Relaxed point defects in BeCdSn2P4 (I-4)

Each is one defect in a periodic cell, named by the atoms that it adds and removes. Nearby atoms may have rearranged, and its site needn't be the most stable one. Unless it was free, the lattice is the bulk crystal's, which may come from another functional.

Mn in place of one Sn atom (Be6Cd6MnP24Sn11, charge +3, atomic moments summing to 2.4 μB), relaxed in r2SCAN:
48
Lattice="2.8192 -8.4576 -5.6734 2.8192 8.4576 -5.6734 8.4576 -2.8192 5.6734" pbc="T T T"
Cd 5.665 -2.885 -8.498
P 7.346 -4.233 -7.05
P 4.122 -1.53 -6.953
P 9.711 -1.529 -6.965
P 4.048 4.109 -6.958
P 7.224 1.516 -6.946
Sn 5.678 -5.641 -5.733
Be 2.853 -2.803 -5.686
Be 8.487 -2.824 -5.675
Be 8.468 2.77 -5.662
Sn 5.61 5.615 -5.659
Sn 5.658 0.004 -5.638
P 7.163 -7.199 -4.385
P 4.125 -4.11 -4.405
P 9.739 -4.071 -4.365
P 7.203 -1.559 -4.377
P 12.817 -1.554 -4.365
P 9.756 1.556 -4.371
P 4.077 7.172 -4.376
P 4.269 1.696 -4.315
P 7.009 3.936 -4.306
Sn 5.627 -8.471 -2.877
Sn 5.647 -2.83 -2.885
Cd 2.886 0.075 -2.854
Cd 8.403 5.569 -2.86
Cd 2.838 -5.635 -2.841
Cd 8.451 -5.645 -2.845
Sn 11.284 -2.822 -2.829
Cd 8.426 0.041 -2.814
Mn 5.639 2.817 -2.836
P 6.764 1.409 -1.384
P 10.035 -6.926 -1.266
P 4.394 -1.334 -1.267
P 10.024 -1.262 -1.285
P 1.244 1.291 -1.292
P 10.016 4.342 -1.277
P 6.86 -4.346 -1.244
Sn 8.462 -8.46 0.004
Sn 8.475 -2.81 -0.02
Be 0.001 -0.001 -0.002
Be 5.609 0.001 -0.018
Be 11.256 0.021 0.021
Sn 8.401 2.815 -0.024
P 10.047 -4.328 1.295
P 6.872 -1.303 1.274
P 9.944 1.269 1.288
Sn 8.481 -5.61 2.796
Sn 8.417 -0.016 2.801

Mn in place of one Sn atom (Be6Cd6MnP24Sn11, charge +1, atomic moments summing to 2.4 μB), loosely relaxed in r2SCAN:
48
Lattice="2.8192 -8.4576 -5.6734 2.8192 8.4576 -5.6734 8.4576 -2.8192 5.6734" pbc="T T T"
Cd 5.68 -2.883 -8.507
Sn 8.445 -0.022 -8.51
P 7.341 -4.242 -7.035
P 4.123 -1.536 -6.955
P 9.722 -1.54 -6.978
P 7.216 1.527 -6.965
P 4.066 4.108 -6.967
Sn 5.652 -5.646 -5.723
Be 2.848 -2.813 -5.665
Be 8.493 -2.81 -5.67
Be 14.091 -2.823 -5.667
Be 8.469 2.769 -5.655
Sn 5.623 5.618 -5.662
Sn 5.662 0.015 -5.649
P 7.142 -7.207 -4.382
P 4.131 -4.091 -4.398
P 9.744 -4.074 -4.373
P 7.183 -1.563 -4.372
P 12.821 -1.562 -4.373
P 9.776 1.559 -4.37
P 4.093 7.18 -4.379
P 4.262 1.7 -4.329
P 7.006 3.931 -4.318
Cd 2.882 0.067 -2.851
Cd 8.412 5.578 -2.856
Cd 8.452 -5.653 -2.84
Cd 2.832 -5.627 -2.833
Sn 5.639 -2.825 -2.836
Sn 11.289 -2.821 -2.835
Cd 8.425 0.049 -2.828
Mn 5.631 2.817 -2.84
P 6.767 1.408 -1.376
P 10.027 -6.92 -1.289
P 6.874 -4.365 -1.275
P 4.372 -1.304 -1.298
P 10.016 -1.268 -1.287
P 1.254 1.273 -1.313
P 10.01 4.35 -1.302
Sn 8.472 -8.467 -0.006
Sn 8.455 -2.82 -0.009
Be 5.592 -0.002 0.002
Be 11.259 0.037 0.009
Sn 8.422 2.817 -0.034
P 10.034 -4.339 1.288
P 6.882 -1.283 1.273
P 9.946 1.259 1.294
Sn 8.486 -5.613 2.836
Sn 8.428 -0.02 2.836

Mn in place of one Sn atom (Be6Cd6MnP24Sn11, charge -1, atomic moments summing to 3.7 μB), loosely relaxed in r2SCAN:
48
Lattice="2.8192 -8.4576 -5.6734 2.8192 8.4576 -5.6734 8.4576 -2.8192 5.6734" pbc="T T T"
Cd 5.739 -2.921 -8.493
Sn 8.442 -0.018 -8.5
P 7.378 -4.23 -6.973
P 4.122 -1.561 -6.992
P 9.721 -1.546 -6.97
P 7.209 1.53 -6.97
P 4.068 4.101 -6.98
Sn 5.69 -5.643 -5.688
Be 2.839 -2.82 -5.679
Be 8.455 -2.812 -5.656
Sn 5.608 0.036 -5.661
Sn 11.258 0.001 -5.673
Be 2.823 2.787 -5.669
Sn 5.663 5.605 -5.672
Be 2.818 8.446 -5.669
P 7.166 -7.23 -4.36
P 4.135 -4.079 -4.398
P 9.752 -4.064 -4.364
P 12.809 -1.553 -4.381
P 7.163 -1.529 -4.382
P 4.201 1.639 -4.359
P 9.74 1.586 -4.379
P 7.055 4.003 -4.353
P 4.11 7.171 -4.385
Cd 2.876 0.06 -2.894
Cd 8.401 5.564 -2.889
Cd 2.834 -5.629 -2.841
Cd 8.459 -5.645 -2.841
Sn 5.643 -2.802 -2.84
Sn 11.291 -2.821 -2.832
Cd 8.362 0.095 -2.812
Mn 5.635 2.811 -2.837
P 10.023 -6.938 -1.296
P 6.894 -4.351 -1.306
P 4.374 -1.283 -1.305
P 9.987 -1.271 -1.32
P 1.279 1.274 -1.296
P 6.726 1.406 -1.298
P 10.002 4.348 -1.3
Be 5.608 -5.598 0.012
Sn 8.455 -2.825 -0.007
Be 5.64 -0.013 0.015
Sn 8.421 2.804 -0.01
P 10.008 -4.371 1.287
P 6.919 -1.285 1.3
P 9.98 1.241 1.288
Sn 8.468 -5.627 2.839
Sn 8.46 -0.024 2.841

Mn in place of one Sn atom (Be6Cd6MnP24Sn11, charge -3, atomic moments summing to 3.9 μB), loosely relaxed in r2SCAN:
48
Lattice="2.8192 -8.4576 -5.6734 2.8192 8.4576 -5.6734 8.4576 -2.8192 5.6734" pbc="T T T"
Be 5.645 0.002 -11.336
Cd 5.606 -2.783 -8.466
Cd 5.703 2.785 -8.453
P 7.203 -4.11 -6.976
P 9.702 -1.558 -6.955
P 4.095 -1.507 -6.905
P 7.208 1.485 -6.899
P 4.081 4.093 -6.943
Mn 5.638 -0.005 -5.675
Sn 11.282 -0.03 -5.668
Sn 5.626 -5.633 -5.595
Be 8.44 -2.829 -5.64
Be 2.811 2.812 -5.64
P 7.129 -1.562 -4.463
P 4.133 1.552 -4.472
P 7.231 -7.269 -4.383
P 9.754 -4.079 -4.39
P 4.019 -4.026 -4.363
P 9.749 1.562 -4.385
P 7.186 4.067 -4.389
P 4.125 7.214 -4.371
P 12.819 -1.582 -4.349
Sn 5.676 -2.808 -2.899
Cd 8.425 -0.072 -2.901
Cd 2.861 0.053 -2.895
Sn 5.556 2.811 -2.895
Sn 5.646 -8.411 -2.797
Cd 8.443 -5.636 -2.847
Sn 11.297 -2.876 -2.782
P 6.888 1.299 -1.359
P 10.002 -6.939 -1.297
P 6.897 -4.329 -1.304
P 4.404 -1.281 -1.338
P 10.028 -1.275 -1.316
P 1.249 1.272 -1.316
P 10.04 4.333 -1.309
Be 5.652 -5.633 -0.046
Be 11.285 -5.644 -0.048
Sn 2.845 -2.801 -0.014
Be 5.645 0.013 -0.042
Sn 8.439 2.804 -0.01
Sn 8.472 -2.81 0.06
P 10.068 -4.437 1.3
P 6.861 -1.196 1.284
P 9.983 1.268 1.296
Sn 8.506 -5.657 2.822
Cd 5.641 -2.81 2.831
Sn 8.439 -0.004 2.833

Mn in place of one Sn atom (Be6Cd6MnP24Sn11, charge -2, atomic moments summing to 4.4 μB), loosely relaxed in r2SCAN:
48
Lattice="2.8192 -8.4576 -5.6734 2.8192 8.4576 -5.6734 8.4576 -2.8192 5.6734" pbc="T T T"
Be 5.642 -0.002 -11.324
Cd 5.597 -2.77 -8.454
Sn 8.434 0.05 -8.455
Cd 5.698 2.773 -8.446
P 7.214 -4.111 -6.979
P 9.716 -1.549 -6.973
P 4.078 4.111 -6.964
P 4.098 -1.496 -6.875
P 7.185 1.477 -6.873
Sn 5.641 -5.63 -5.679
Mn 5.633 -0.004 -5.669
Sn 11.268 -0.03 -5.655
Be 8.456 -2.822 -5.639
Be 2.811 2.824 -5.639
P 7.122 -1.551 -4.479
P 4.143 1.549 -4.487
P 7.165 -7.213 -4.389
P 4.096 -4.097 -4.371
P 9.759 -4.079 -4.379
P 9.749 1.564 -4.38
P 7.175 4.08 -4.382
P 4.125 7.205 -4.361
P 12.81 -1.573 -4.345
Sn 5.694 -2.801 -2.896
Cd 8.412 -0.061 -2.906
Cd 2.873 0.051 -2.905
Sn 5.576 2.793 -2.898
Cd 8.456 -5.643 -2.847
Sn 11.31 -2.876 -2.779
P 10.004 -6.956 -1.292
P 6.903 -4.342 -1.299
P 4.395 -1.294 -1.333
P 10.02 -1.267 -1.319
P 1.27 1.271 -1.304
P 6.886 1.287 -1.34
P 10.024 4.346 -1.295
Be 11.286 -5.652 -0.03
Be 5.637 -5.637 -0.033
Sn 2.833 -2.809 -0.006
Sn 8.48 -2.816 -0.024
Be 5.641 0.002 -0.024
Sn 8.434 2.81 -0.015
P 9.997 -4.386 1.289
P 6.94 -1.256 1.278
P 9.985 1.284 1.301
Sn 8.468 -5.641 2.834
Cd 5.643 -2.816 2.827
Sn 8.467 -0.002 2.837

Mn in place of one Sn atom (Be6Cd6MnP24Sn11, atomic moments summing to 3.1 μB), loosely relaxed in r2SCAN:
48
Lattice="2.8192 -8.4576 -5.6734 2.8192 8.4576 -5.6734 8.4576 -2.8192 5.6734" pbc="T T T"
Cd 5.719 -2.923 -8.482
Sn 8.448 -0.041 -8.517
P 7.35 -4.266 -6.973
P 9.712 -1.559 -6.973
P 4.128 -1.537 -6.97
P 7.224 1.527 -7.002
P 4.056 4.105 -7.009
Sn 5.661 -5.657 -5.67
Be 2.847 -2.806 -5.671
Be 8.462 -2.827 -5.655
Sn 5.663 0.034 -5.677
Sn 11.271 -0.013 -5.682
Be 8.442 2.808 -5.681
Sn 5.617 5.607 -5.699
P 7.162 -7.227 -4.359
P 4.134 -4.071 -4.392
P 12.813 -1.564 -4.386
P 7.18 -1.533 -4.366
P 9.765 1.58 -4.39
P 4.28 1.733 -4.378
P 6.983 3.906 -4.386
P 4.092 7.157 -4.382
P 9.745 -4.068 -4.347
Cd 2.83 -5.634 -2.856
Cd 2.923 0.112 -2.872
Cd 8.359 5.519 -2.878
Cd 8.45 -5.652 -2.825
Sn 5.649 -2.808 -2.834
Sn 11.29 -2.811 -2.83
Cd 8.392 0.103 -2.814
Mn 5.64 2.817 -2.827
P 10.026 -6.93 -1.286
P 6.889 -4.349 -1.285
P 4.377 -1.294 -1.293
P 9.998 -1.26 -1.298
P 1.275 1.268 -1.3
P 6.751 1.435 -1.308
P 9.997 4.343 -1.311
Sn 8.454 -2.814 -0.001
Be 5.628 -0.007 0.018
Be 11.271 0.022 -0.006
Sn 8.431 2.822 0.009
Be 11.271 5.619 -0.002
P 10.044 -4.322 1.292
P 6.881 -1.307 1.307
P 9.954 1.238 1.304
Sn 8.48 -5.601 2.817
Sn 8.432 -0.036 2.852

Mn in place of one Sn atom (Be6Cd6MnP24Sn11, charge +2, atomic moments summing to 1.9 μB), loosely relaxed in r2SCAN:
48
Lattice="2.8192 -8.4576 -5.6734 2.8192 8.4576 -5.6734 8.4576 -2.8192 5.6734" pbc="T T T"
Cd 5.635 -2.783 -8.471
Sn 8.422 0.009 -8.494
Cd 5.666 2.776 -8.453
P 7.208 -4.125 -6.972
P 9.728 -1.517 -6.963
P 4.084 4.101 -6.961
P 4.159 -1.421 -6.775
P 7.129 1.386 -6.759
Sn 5.643 -5.654 -5.682
Be 8.5 -2.824 -5.705
Mn 5.633 -0.008 -5.672
Be 2.838 -2.85 -5.627
P 7.058 -1.5 -4.567
P 4.191 1.455 -4.569
P 9.76 -4.08 -4.364
P 12.844 -1.559 -4.366
P 9.755 1.553 -4.411
P 7.142 4.09 -4.373
P 4.093 7.206 -4.372
P 7.158 -7.193 -4.35
P 4.116 -4.118 -4.349
Sn 5.649 -2.773 -2.877
Cd 2.843 0.007 -2.883
Cd 8.417 -0.014 -2.907
Sn 5.589 2.765 -2.898
Cd 8.466 -5.635 -2.838
Sn 11.329 -2.841 -2.823
P 10.054 -6.905 -1.302
P 6.867 -4.347 -1.327
P 4.387 -1.275 -1.307
P 9.999 -1.293 -1.328
P 1.281 1.277 -1.321
P 6.879 1.284 -1.306
P 10.027 4.339 -1.286
Sn 8.504 -8.449 -0.009
Be 5.634 -5.593 0.036
Sn 2.809 -2.797 -0.004
Sn 8.44 -2.826 -0.04
Be 0.013 0.003 -0.005
Be 5.634 -0.008 0.004
Be 11.24 -0.006 -0.035
Sn 8.457 2.804 -0.002
P 9.985 -4.367 1.266
P 6.928 -1.266 1.287
P 10.012 1.278 1.322
Sn 8.466 -5.642 2.825
Cd 5.658 -2.826 2.827
Sn 8.466 -0.001 2.826

One interstitial H atom (Be6Cd6HP24Sn12, charge +1), relaxed in r2SCAN:
49
Lattice="2.8192 -8.4576 -5.6734 2.8192 8.4576 -5.6734 8.4576 -2.8192 5.6734" pbc="T T T"
Be 5.645 0.013 -11.309
Cd 5.675 -2.828 -8.471
Sn 8.437 -0.01 -8.465
Cd 5.643 2.826 -8.494
P 7.229 -4.147 -6.945
P 4.094 -1.554 -6.941
P 9.716 -1.529 -6.938
P 7.196 1.538 -6.946
P 4.084 4.107 -6.947
Be 8.463 -2.835 -5.665
Sn 5.624 0.017 -5.677
Be 8.444 2.827 -5.66
Be 2.821 2.852 -5.651
Sn 5.622 -5.638 -5.644
Be 2.817 -2.805 -5.634
Sn 5.628 5.645 -5.649
P 4.101 -4.067 -4.357
P 7.094 -1.62 -4.409
P 12.815 -1.553 -4.355
P 4.084 1.55 -4.373
P 9.795 1.603 -4.403
P 7.188 4.093 -4.367
P 4.105 7.202 -4.354
P 7.132 -7.184 -4.311
P 9.746 -4.05 -4.328
Cd 8.799 -0.319 -3.196
Sn 5.623 2.836 -2.885
Cd 8.46 -5.632 -2.807
Sn 5.612 -2.832 -2.785
Sn 11.319 -2.83 -2.795
Cd 2.811 0.005 -2.803
Sn 11.297 2.83 -2.799
Cd 8.455 5.651 -2.808
H 7.695 0.595 -1.704
P 10.045 -6.906 -1.287
P 6.891 -4.354 -1.272
P 4.373 -1.278 -1.261
P 10.039 -1.302 -1.255
P 1.255 1.291 -1.268
P 10.036 4.376 -1.281
P 6.752 1.433 -1.067
Sn 8.498 -8.451 -0.019
Sn 8.435 -2.823 0.028
Be 5.554 -0.029 0.121
Sn 8.522 2.903 0.105
P 9.986 -4.362 1.319
P 6.929 -1.248 1.326
P 10.005 1.265 1.331
Sn 8.468 0.005 2.865

One interstitial H atom (Be6Cd6HP24Sn12, charge -1), loosely relaxed in r2SCAN:
49
Lattice="2.8192 -8.4576 -5.6734 2.8192 8.4576 -5.6734 8.4576 -2.8192 5.6734" pbc="T T T"
Be 5.642 0.014 -11.326
Cd 5.732 -2.849 -8.589
P 7.195 -4.098 -6.971
P 9.676 -1.555 -6.973
P 7.277 1.59 -6.906
P 4.11 4.125 -6.949
Sn 5.544 -0.064 -5.863
Sn 5.63 -5.628 -5.683
Be 8.395 -2.799 -5.667
Be 2.856 2.816 -5.65
Sn 11.228 -0.072 -5.636
P 7.182 -7.182 -4.393
P 4.109 -4.06 -4.386
P 9.69 -4.041 -4.446
P 7.184 -1.508 -4.391
P 4.159 1.598 -4.396
P 9.768 1.576 -4.352
P 7.195 4.1 -4.36
P 4.153 7.248 -4.371
P 12.83 -1.556 -4.335
Sn 5.678 -2.779 -2.87
Sn 11.23 -2.817 -2.885
Cd 2.866 0.049 -2.874
Sn 5.657 -8.385 -2.798
Cd 2.887 -5.631 -2.792
Cd 8.459 -5.612 -2.848
Cd 8.468 -0.003 -2.825
Sn 5.641 2.826 -2.837
H 11.318 -5.529 -2.658
P 12.125 -4.819 -1.732
P 9.918 -7.019 -1.273
P 6.915 -4.315 -1.297
P 4.401 -1.269 -1.313
P 10.076 -1.282 -1.29
P 1.261 1.281 -1.301
P 6.909 1.302 -1.294
P 10.037 4.362 -1.281
Be 11.172 -5.729 0.01
Be 5.698 -5.59 0.019
Sn 2.856 -2.793 0.009
Sn 8.484 -2.8 -0.014
Be 5.652 0.017 -0.004
Sn 8.452 2.834 0.009
P 10.004 -4.367 1.296
P 6.941 -1.249 1.287
P 9.998 1.23 1.255
Sn 8.462 0.004 2.841
Sn 8.488 -5.628 2.857
Cd 5.654 -2.797 2.852

One interstitial H atom (Be6Cd6HP24Sn12, atomic moments summing to 0.6 μB), loosely relaxed in r2SCAN:
49
Lattice="2.8192 -8.4576 -5.6734 2.8192 8.4576 -5.6734 8.4576 -2.8192 5.6734" pbc="T T T"
Cd 5.736 -2.833 -8.588
P 3.756 -1.849 -7.265
P 7.179 -4.12 -6.986
P 9.68 -1.56 -6.981
P 7.269 1.587 -6.971
P 4.09 4.118 -6.962
Sn 5.621 -5.639 -5.681
Be 8.418 -2.841 -5.698
Sn 11.228 -0.055 -5.665
Sn 5.7 0.015 -5.725
Be 2.831 2.812 -5.683
P 7.184 -7.181 -4.394
P 4.099 -4.07 -4.388
P 9.707 -4.066 -4.44
P 7.188 -1.575 -4.388
P 12.809 -1.558 -4.363
P 4.126 1.56 -4.415
P 9.754 1.571 -4.372
P 7.181 4.093 -4.375
P 4.139 7.245 -4.394
Sn 11.207 -2.788 -2.893
Cd 2.844 0.024 -2.854
Sn 5.639 2.819 -2.854
Sn 5.669 -8.423 -2.835
Cd 2.836 -5.63 -2.825
Cd 8.47 -5.622 -2.846
Sn 5.64 -2.813 -2.847
Cd 8.453 0.017 -2.841
H 11.528 -5.449 -2.548
P 9.946 -6.993 -1.275
P 6.911 -4.335 -1.301
P 4.393 -1.276 -1.307
P 10.026 -1.279 -1.3
P 1.257 1.28 -1.304
P 6.894 1.295 -1.303
P 10.023 4.359 -1.293
Be 11.269 -11.265 0.004
Be 11.169 -5.704 0.039
Be 5.678 -5.599 0.021
Sn 2.836 -2.805 -0.003
Sn 8.463 -2.808 -0.001
Be 5.643 0.012 -0.005
Sn 8.46 2.821 -0.01
P 9.983 -4.367 1.309
P 6.932 -1.243 1.286
P 10.003 1.238 1.268
Sn 8.466 -5.633 2.85
Cd 5.65 -2.802 2.837
Sn 8.462 0.004 2.84
